Relaxed structures: F-43m BeSe(110) on Pnnm OsP2(010)

4 cells of BeSe(110) on 5 of OsP2(010), with [001] along [100]; the film is strained by +0.5% and −1.3% in the plane and +0.5% along its normal. The learned potential PET-MAD placed the film on the substrate, for up to three pairs of terminations. DFT then relaxed up to 6 Å on each side of the interface, with the rest of the substrate held and the rest of the film rigid, and the same atoms of each slab alone.

The interface (40 Be, 40 Os, 80 P and 40 Se atoms), relaxed in r2SCAN+rVV10:
200
Lattice="0 5.088 0 -14.6561 0 0 0 0 53.76" pbc="T T F"
P -11.725 4.272 6.679
P -8.794 4.272 6.679
P -5.863 4.272 6.679
P -2.932 4.272 6.679
P -0.001 4.272 6.679
Os -13.194 2.612 7.541
Os -10.262 2.612 7.541
Os -7.331 2.612 7.541
Os -4.4 2.612 7.541
Os -1.469 2.612 7.541
P -11.725 0.875 8.168
P -8.793 0.875 8.168
P -5.862 0.875 8.168
P -2.931 0.875 8.168
P 0 0.875 8.168
P -13.189 3.369 9.63
P -10.258 3.369 9.63
P -7.326 3.369 9.63
P -4.395 3.369 9.63
P -1.464 3.369 9.63
Os -11.724 0.004 10.386
Os -8.793 0.004 10.386
Os -5.862 0.004 10.386
Os -2.931 0.004 10.386
Os 0.001 0.004 10.386
P -13.188 1.694 11.122
P -10.257 1.694 11.122
P -7.326 1.694 11.122
P -4.394 1.694 11.122
P -1.463 1.694 11.122
P -11.725 4.26 12.573
P -8.794 4.26 12.573
P -5.862 4.26 12.573
P -2.931 4.26 12.573
P 0 4.26 12.573
Os -13.19 2.544 13.321
Os -10.259 2.544 13.321
Os -7.328 2.544 13.321
Os -4.397 2.544 13.321
Os -1.466 2.544 13.321
P -11.725 0.828 14.069
P -8.794 0.828 14.069
P -5.862 0.828 14.069
P -2.931 0.828 14.069
P 0 0.828 14.069
P -13.19 3.372 15.52
P -10.259 3.372 15.52
P -7.328 3.372 15.52
P -4.397 3.372 15.52
P -1.466 3.372 15.52
Os -11.725 0 16.268
Os -8.794 0 16.268
Os -5.862 0 16.268
Os -2.931 0 16.268
Os 0 0 16.268
P -13.19 1.716 17.017
P -10.259 1.716 17.017
P -7.328 1.716 17.017
P -4.397 1.716 17.017
P -1.466 1.716 17.017
P -11.725 4.26 18.467
P -8.794 4.26 18.467
P -5.862 4.26 18.467
P -2.931 4.26 18.467
P 0 4.26 18.467
Os -13.19 2.544 19.216
Os -10.259 2.544 19.216
Os -7.328 2.544 19.216
Os -4.397 2.544 19.216
Os -1.466 2.544 19.216
P -11.725 0.828 19.964
P -8.794 0.828 19.964
P -5.862 0.828 19.964
P -2.931 0.828 19.964
P 0 0.828 19.964
P -13.19 3.372 21.415
P -10.259 3.372 21.415
P -7.328 3.372 21.415
P -4.397 3.372 21.415
P -1.466 3.372 21.415
Os -11.725 0 22.163
Os -8.794 0 22.163
Os -5.862 0 22.163
Os -2.931 0 22.163
Os 0 0 22.163
P -13.19 1.716 22.911
P -10.259 1.716 22.911
P -7.328 1.716 22.911
P -4.397 1.716 22.911
P -1.466 1.716 22.911
P 0 4.222 24.323
P -11.716 4.257 24.362
P -8.79 4.275 24.393
P -5.866 4.276 24.394
P -2.94 4.258 24.362
Os -13.178 2.53 25.078
Os -1.478 2.53 25.078
Os -10.256 2.557 25.122
Os -7.328 2.566 25.143
Os -4.4 2.557 25.123
P 0 0.803 25.78
P -11.712 0.826 25.875
P -8.793 0.849 25.929
P -5.863 0.849 25.929
P -2.944 0.826 25.876
P -13.203 3.351 27.242
P -1.452 3.353 27.242
P -10.31 3.416 27.321
P -7.328 3.433 27.35
P -4.346 3.416 27.322
Os 0.001 5.079 27.83
Os -11.827 0.052 28.005
Os -2.828 0.053 28.008
Os -8.843 0.081 28.096
Os -5.813 0.081 28.096
P -13.347 1.728 28.73
P -1.306 1.729 28.729
P -10.408 1.761 28.801
P -7.329 1.769 28.83
P -4.25 1.761 28.802
Be -0.012 2.784 30.376
Se -12.655 4.216 30.486
Se -2.013 4.215 30.488
Be -10.809 2.9 30.61
Be -3.856 2.899 30.612
Se -9.06 4.23 30.568
Se -5.604 4.23 30.568
Be -7.332 2.886 30.672
Be -12.78 0.412 32.299
Be -1.887 0.411 32.301
Se -0.006 1.654 32.283
Be -9.136 0.4 32.395
Be -5.53 0.399 32.396
Se -10.953 1.664 32.407
Se -3.713 1.663 32.409
Se -7.333 1.657 32.46
Be -0.005 2.935 34.148
Be -11.001 2.952 34.204
Be -7.334 2.956 34.231
Be -3.667 2.952 34.205
Se -12.834 4.221 34.154
Se -9.165 4.205 34.205
Se -5.502 4.205 34.205
Se -1.833 4.22 34.155
Be -12.83 0.396 36.013
Be -9.166 0.396 36.013
Be -5.502 0.396 36.013
Be -1.838 0.396 36.013
Se -10.998 1.667 36.013
Se -7.334 1.667 36.013
Se -3.67 1.667 36.013
Se -0.006 1.667 36.013
Be -10.998 2.939 37.845
Be -7.334 2.939 37.845
Be -3.67 2.939 37.845
Be -0.006 2.939 37.845
Se -12.83 4.211 37.845
Se -9.166 4.211 37.845
Se -5.502 4.211 37.845
Se -1.838 4.211 37.845
Be -12.83 0.396 39.676
Be -9.166 0.396 39.676
Be -5.502 0.396 39.676
Be -1.838 0.396 39.676
Se -10.998 1.667 39.676
Se -7.334 1.667 39.676
Se -3.67 1.667 39.676
Se -0.006 1.667 39.676
Be -10.998 2.939 41.508
Be -7.334 2.939 41.508
Be -3.67 2.939 41.508
Be -0.006 2.939 41.508
Se -12.83 4.211 41.508
Se -9.166 4.211 41.508
Se -5.502 4.211 41.508
Se -1.838 4.211 41.508
Be -12.829 0.401 43.313
Be -9.165 0.401 43.313
Be -5.501 0.401 43.313
Be -1.837 0.401 43.313
Se -10.997 1.675 43.337
Se -7.333 1.675 43.337
Se -3.669 1.675 43.337
Se -0.005 1.675 43.337
Se -12.828 4.208 45.147
Se -9.164 4.208 45.147
Se -5.5 4.208 45.147
Se -1.836 4.208 45.147
Be -10.995 2.928 45.214
Be -7.331 2.928 45.214
Be -3.667 2.928 45.214
Be -0.003 2.928 45.214
Be -12.828 0.764 46.557
Be -9.164 0.764 46.557
Be -5.5 0.764 46.557
Be -1.836 0.764 46.557
Se -10.996 1.754 47.105
Se -7.332 1.754 47.105
Se -3.668 1.754 47.105
Se -0.004 1.754 47.105

The strained slab of F-43m BeSe(110) alone (40 Be and 40 Se atoms), relaxed in r2SCAN+rVV10:
80
Lattice="0 5.088 0 -14.6561 0 0 0 0 30.24" pbc="T T F"
Se -12.834 4.258 6.768
Se -9.17 4.258 6.768
Se -5.506 4.258 6.768
Se -1.841 4.258 6.768
Be -11.002 3.26 7.31
Be -7.338 3.26 7.31
Be -3.673 3.26 7.309
Be -0.009 3.26 7.309
Be -12.834 0.355 8.655
Be -9.169 0.355 8.655
Be -5.505 0.355 8.655
Be -1.841 0.355 8.655
Se -11.001 1.631 8.729
Se -7.338 1.631 8.729
Se -3.673 1.631 8.728
Se -0.009 1.631 8.729
Se -12.833 4.189 10.537
Se -9.169 4.189 10.537
Se -5.505 4.189 10.537
Se -1.841 4.189 10.537
Be -11.001 2.912 10.565
Be -7.337 2.912 10.565
Be -3.673 2.912 10.565
Be -0.009 2.912 10.565
Be -12.834 0.361 12.374
Be -9.17 0.361 12.374
Be -5.506 0.361 12.374
Be -1.842 0.361 12.374
Se -11.002 1.633 12.374
Se -7.338 1.633 12.374
Se -3.674 1.633 12.374
Se -0.01 1.633 12.374
Be -11.002 2.905 14.205
Be -7.338 2.905 14.205
Be -3.674 2.905 14.205
Be -0.01 2.905 14.205
Se -12.834 4.177 14.205
Se -9.17 4.177 14.205
Se -5.506 4.177 14.205
Se -1.842 4.177 14.205
Be -12.834 0.361 16.037
Be -9.17 0.361 16.037
Be -5.506 0.361 16.037
Be -1.842 0.361 16.037
Se -11.002 1.633 16.037
Se -7.338 1.633 16.037
Se -3.674 1.633 16.037
Se -0.01 1.633 16.037
Be -11.002 2.905 17.869
Be -7.338 2.905 17.869
Be -3.674 2.905 17.869
Be -0.01 2.905 17.869
Se -12.834 4.177 17.869
Se -9.17 4.177 17.869
Se -5.506 4.177 17.869
Se -1.842 4.177 17.869
Be -12.832 0.367 19.674
Be -9.168 0.367 19.674
Be -5.504 0.367 19.674
Be -1.84 0.367 19.674
Se -11.001 1.641 19.698
Se -7.337 1.641 19.698
Se -3.673 1.641 19.698
Se -0.009 1.641 19.698
Se -12.832 4.174 21.508
Se -9.168 4.174 21.508
Se -5.504 4.174 21.508
Se -1.84 4.174 21.508
Be -10.999 2.894 21.575
Be -7.335 2.894 21.575
Be -3.671 2.894 21.575
Be -0.007 2.894 21.575
Be -12.832 0.73 22.917
Be -9.168 0.73 22.917
Be -5.504 0.73 22.917
Be -1.84 0.73 22.917
Se -11 1.72 23.466
Se -7.335 1.72 23.466
Se -3.671 1.72 23.466
Se -0.007 1.72 23.466
